Relaxed structures from a DFT study of these cases:
- rutile TiO2 with 2 Hf for Ti in 8 formula units; one quasi-random cell, stress-free
- anatase TiO2 with 2 Hf for Ti in 8 formula units; one quasi-random cell, stress-free
- α-PbO2-type TiO2 with 2 Hf for Ti in 8 formula units; one quasi-random cell, stress-free
- brookite TiO2 with 2 Hf for Ti in 8 formula units; one quasi-random cell, stress-free
- baddeleyite-type TiO2 with 2 Hf for Ti in 8 formula units; one quasi-random cell, stress-free

They can include metastable forms, forms that only their symmetry keeps from distorting, and reference structures, such as a clean host or a free molecule. Many lattices were held, and may come from another functional. Learned potentials proposed many of the starting structures, and made any amorphous part.

A crystal, started in the rutile structure (2 Hf, 16 O and 6 Ti atoms), relaxed in PBEsol with the lattice free:
24
Lattice="4.6743 4.6705 0.0002 4.6613 -4.6575 -0.0022 -4.6665 -0.008 -6.0179" pbc="T T T"
O -1.434 -1.447 -5.915
O 1.452 1.43 -5.925
Ti 2.311 -2.438 -4.554
O 3.768 0.892 -4.557
Ti 2.25 2.403 -4.467
O 0.911 3.742 -4.549
O 0.932 -0.95 -4.402
O -0.926 0.912 -4.413
O 1.403 -3.281 -3.107
O 3.274 -1.4 -3.119
Ti 4.567 0.034 -3.089
Ti -0.031 -0.117 -2.99
O 1.433 1.417 -3.007
O 3.247 3.231 -3.001
O 5.595 -0.944 -1.606
O 3.747 0.913 -1.606
O 3.79 -3.803 -1.489
Hf 2.356 -2.331 -1.532
O 0.873 -0.897 -1.488
Ti 2.222 2.288 -1.539
Ti 9.205 -0.081 -0.004
Hf 4.69 -0.01 -0.001
O 1.448 1.425 -0.024
O 3.238 3.226 -0.02

A crystal, started in the rutile structure (2 Hf, 16 O and 6 Ti atoms), relaxed in r2SCAN+rVV10 with the lattice free:
24
Lattice="4.6618 4.6592 0.0001 4.6493 -4.6466 -0.0011 -4.6549 -0.0071 -6.0367" pbc="T T T"
Ti 4.547 -0.08 -6.036
Hf 0.014 -0.015 -6.037
O -1.435 -1.446 -5.938
O 1.443 1.425 -5.945
Ti 2.297 -2.412 -4.568
O 3.751 0.892 -4.568
O 0.908 3.731 -4.563
Ti 2.265 2.378 -4.482
O 0.928 -0.949 -4.421
O -0.929 0.912 -4.427
O 1.393 -3.275 -3.114
O 3.264 -1.398 -3.122
Ti 4.572 0.023 -3.097
Ti -0.029 -0.093 -2.998
O 1.423 1.409 -3.015
O 3.237 3.224 -3.013
O 5.578 -0.941 -1.607
O 3.732 0.912 -1.61
O 3.777 -3.795 -1.493
Hf 2.342 -2.33 -1.537
O 0.869 -0.895 -1.494
Ti 2.232 2.283 -1.544
O 1.437 1.418 -0.024
O 3.23 3.216 -0.02

A crystal, started in the rutile structure (2 Hf, 16 O and 6 Ti atoms), relaxed in LDA with the lattice free:
24
Lattice="4.6249 4.6236 0.0001 4.6142 -4.613 -0.001 -4.619 -0.006 -5.9761" pbc="T T T"
Ti 4.542 -0.06 -5.968
O -1.428 -1.439 -5.871
O 1.426 1.412 -5.881
Ti 2.289 -2.364 -4.531
O 3.713 0.889 -4.523
O 0.898 3.702 -4.519
O 0.919 -0.945 -4.374
O -0.929 0.905 -4.378
Ti 2.267 2.329 -4.427
O 1.373 -3.254 -3.09
O 3.235 -1.39 -3.105
Ti 4.573 0.012 -3.065
Ti -0.034 -0.072 -2.965
O 1.403 1.391 -2.983
O 3.208 3.196 -2.976
O 5.53 -0.936 -1.603
O 3.692 0.904 -1.598
O 3.743 -3.766 -1.477
Hf 2.317 -2.311 -1.525
O 0.859 -0.885 -1.474
Ti 2.238 2.261 -1.52
Hf 4.626 -0.011 -0.002
O 1.411 1.4 -0.026
O 3.198 3.19 -0.025

A crystal, started in the columbite structure (HfTi3O8), relaxed in PBEsol with the lattice free:
{"group": "Pc", "cell": {"a": 7.235, "b": 4.941, "c": 7.264, "beta": 100.14}, "sites": [["Hf", "2a", 0.9067, 0.0052, 0.5958], ["O", "2a", 0.0608, 0.3497, 0.6808], ["O", "2a", 0.1737, 0.1643, 0.0559], ["O", "2a", 0.3242, 0.3353, 0.4453], ["O", "2a", 0.4391, 0.1695, 0.8242], ["O", "2a", 0.5542, 0.3189, 0.1711], ["O", "2a", 0.6527, 0.1849, 0.5497], ["O", "2a", 0.8178, 0.3314, 0.9343], ["O", "2a", 0.9483, 0.1858, 0.3432], ["Ti", "2a", 0.0942, 0.4965, 0.9188], ["Ti", "2a", 0.4107, 0.0072, 0.5898], ["Ti", "2a", 0.5816, 0.4982, 0.9009]]}

A crystal, started in the columbite structure (HfTi3O8), loosely relaxed in r2SCAN+rVV10 with the lattice free:
{"group": "Pc", "cell": {"a": 7.232, "b": 4.947, "c": 7.256, "beta": 100.14}, "sites": [["Hf", "2a", 0.9064, 0.0053, 0.5963], ["O", "2a", 0.0613, 0.349, 0.681], ["O", "2a", 0.1736, 0.1645, 0.0567], ["O", "2a", 0.324, 0.3349, 0.4443], ["O", "2a", 0.4386, 0.1695, 0.8242], ["O", "2a", 0.5551, 0.3185, 0.1708], ["O", "2a", 0.653, 0.1858, 0.5504], ["O", "2a", 0.8181, 0.3303, 0.9337], ["O", "2a", 0.9475, 0.1863, 0.3433], ["Ti", "2a", 0.0941, 0.4968, 0.919], ["Ti", "2a", 0.4104, 0.007, 0.5892], ["Ti", "2a", 0.582, 0.498, 0.9009]]}

A crystal, started in the columbite structure (HfTi3O8), loosely relaxed in LDA with the lattice free:
{"group": "Pc", "cell": {"a": 7.175, "b": 4.902, "c": 7.184, "beta": 99.76}, "sites": [["Hf", "2a", 0.9052, 0.0072, 0.5987], ["O", "2a", 0.0619, 0.3508, 0.6803], ["O", "2a", 0.1729, 0.1625, 0.0568], ["O", "2a", 0.3251, 0.3365, 0.4445], ["O", "2a", 0.4386, 0.1679, 0.825], ["O", "2a", 0.5554, 0.3181, 0.1696], ["O", "2a", 0.6519, 0.1878, 0.5495], ["O", "2a", 0.8189, 0.3274, 0.9324], ["O", "2a", 0.9481, 0.1882, 0.3448], ["Ti", "2a", 0.0943, 0.4956, 0.9208], ["Ti", "2a", 0.41, 0.0069, 0.5872], ["Ti", "2a", 0.5818, 0.4956, 0.9003]]}

A crystal, started in the brookite structure (HfTi3O8), relaxed in PBEsol with the lattice free:
{"group": "Pc", "cell": {"a": 5.524, "b": 5.217, "c": 9.347, "beta": 90.35}, "sites": [["Hf", "2a", 0.1009, 0.3923, 0.6321], ["O", "2a", 0.1148, 0.261, 0.2314], ["O", "2a", 0.1486, 0.0607, 0.5056], ["O", "2a", 0.3563, 0.4204, 0.0053], ["O", "2a", 0.4002, 0.2108, 0.7265], ["O", "2a", 0.6099, 0.2934, 0.2619], ["O", "2a", 0.6505, 0.0633, 0.9879], ["O", "2a", 0.8425, 0.4278, 0.4797], ["O", "2a", 0.8805, 0.2112, 0.7748], ["Ti", "2a", 0.4194, 0.1088, 0.1245], ["Ti", "2a", 0.6021, 0.389, 0.8698], ["Ti", "2a", 0.9097, 0.112, 0.3698]]}

A crystal, started in the brookite structure (HfTi3O8), loosely relaxed in r2SCAN+rVV10 with the lattice free:
{"group": "Pc", "cell": {"a": 5.523, "b": 5.22, "c": 9.343, "beta": 90.31}, "sites": [["Hf", "2a", 0.1003, 0.3928, 0.6318], ["O", "2a", 0.1164, 0.2616, 0.2319], ["O", "2a", 0.1492, 0.0614, 0.5054], ["O", "2a", 0.3555, 0.4203, 0.0049], ["O", "2a", 0.3992, 0.2109, 0.7269], ["O", "2a", 0.6118, 0.293, 0.2616], ["O", "2a", 0.6513, 0.064, 0.9883], ["O", "2a", 0.8418, 0.4279, 0.4798], ["O", "2a", 0.8799, 0.2107, 0.774], ["Ti", "2a", 0.419, 0.1083, 0.125], ["Ti", "2a", 0.6017, 0.389, 0.87], ["Ti", "2a", 0.9094, 0.1114, 0.3697]]}

A crystal, started in the brookite structure (HfTi3O8), loosely relaxed in LDA with the lattice free:
{"group": "Pc", "cell": {"a": 5.475, "b": 5.177, "c": 9.279, "beta": 90.44}, "sites": [["Hf", "2a", 0.1008, 0.3933, 0.6325], ["O", "2a", 0.1168, 0.2593, 0.2318], ["O", "2a", 0.1487, 0.0603, 0.5062], ["O", "2a", 0.356, 0.4205, 0.0052], ["O", "2a", 0.4012, 0.2113, 0.7265], ["O", "2a", 0.6118, 0.2926, 0.2617], ["O", "2a", 0.6505, 0.0625, 0.9873], ["O", "2a", 0.8423, 0.4286, 0.4798], ["O", "2a", 0.8807, 0.2114, 0.775], ["Ti", "2a", 0.4174, 0.1079, 0.124], ["Ti", "2a", 0.602, 0.389, 0.8696], ["Ti", "2a", 0.9073, 0.1122, 0.3696]]}

A crystal, started in the baddeleyite structure (2 Hf, 16 O and 6 Ti atoms), relaxed in PBEsol with the lattice free:
24
Lattice="-0.854 0.0011 5.0051 4.8734 4.9577 -0.0099 -4.8601 4.9445 0.0143" pbc="T T T"
O 2.732 6.24 0.19
O -2.226 6.275 0.176
O -0.439 9.038 0.765
O -0.413 4.061 0.855
Ti -3.722 5.231 1.073
Ti 1.192 5.236 1.091
Ti -1.626 7.733 1.425
Ti -1.547 2.737 1.463
O 0.01 1.596 1.737
O 0.007 6.55 1.705
O 1.75 3.772 2.322
O -3.084 3.783 2.358
O 2.302 6.102 2.636
O -2.648 6.229 2.625
O -0.928 8.311 3.239
O -0.877 3.224 3.289
Ti 0.705 2.224 3.559
Hf 0.804 7.212 3.571
Ti 2.843 4.682 3.932
Hf -2.046 4.764 3.982
O -0.373 0.814 4.243
O -0.34 5.755 4.306
O 1.366 3.683 4.828
O -3.544 3.701 4.97

A crystal, started in the baddeleyite structure (2 Hf, 16 O and 6 Ti atoms), loosely relaxed in r2SCAN+rVV10 with the lattice free:
24
Lattice="-0.8408 0.0026 5.0159 4.875 4.9553 0.0047 -4.8613 4.9417 0.0028" pbc="T T T"
O 2.729 6.238 0.204
O -2.225 6.269 0.179
O -0.415 4.053 0.849
O -0.437 9.026 0.763
Ti -3.722 5.218 1.066
Ti 1.19 5.227 1.098
Ti -1.623 7.721 1.428
Ti -1.541 2.726 1.464
O 0.017 1.589 1.745
O 0.013 6.541 1.722
O 1.755 3.767 2.324
O -3.075 3.781 2.355
O -2.64 6.229 2.636
O 2.307 6.102 2.658
O -0.92 8.315 3.243
O -0.866 3.229 3.291
Ti 0.716 2.234 3.569
Hf 0.808 7.217 3.587
Ti 2.861 4.69 3.953
Hf -2.031 4.768 3.987
O -0.359 0.821 4.257
O -0.331 5.761 4.325
O 1.381 3.685 4.838
O -3.531 3.703 4.967

A crystal, started in the baddeleyite structure (2 Hf, 16 O and 6 Ti atoms), loosely relaxed in LDA with the lattice free:
24
Lattice="-0.8446 0.0004 4.9496 4.8253 4.9223 -0.0096 -4.8136 4.9107 0.0123" pbc="T T T"
O -2.2 6.24 0.154
O 2.725 6.192 0.167
O -0.444 8.995 0.774
O -0.418 4.055 0.866
Ti -3.685 5.193 1.054
Ti 1.187 5.185 1.074
Ti -1.539 2.711 1.446
Ti -1.614 7.672 1.418
O 0.021 1.608 1.702
O 0.014 6.524 1.658
O 1.714 3.744 2.332
O -3.063 3.761 2.334
O 2.291 6.057 2.58
O -2.61 6.185 2.576
O -0.934 8.233 3.224
O -0.885 3.178 3.273
Ti 0.709 2.219 3.518
Hf 0.799 7.163 3.522
Hf -2.03 4.733 3.937
Ti 2.809 4.659 3.899
O -0.36 0.79 4.176
O -0.315 5.686 4.233
O 1.335 3.661 4.809
O -3.515 3.669 4.925
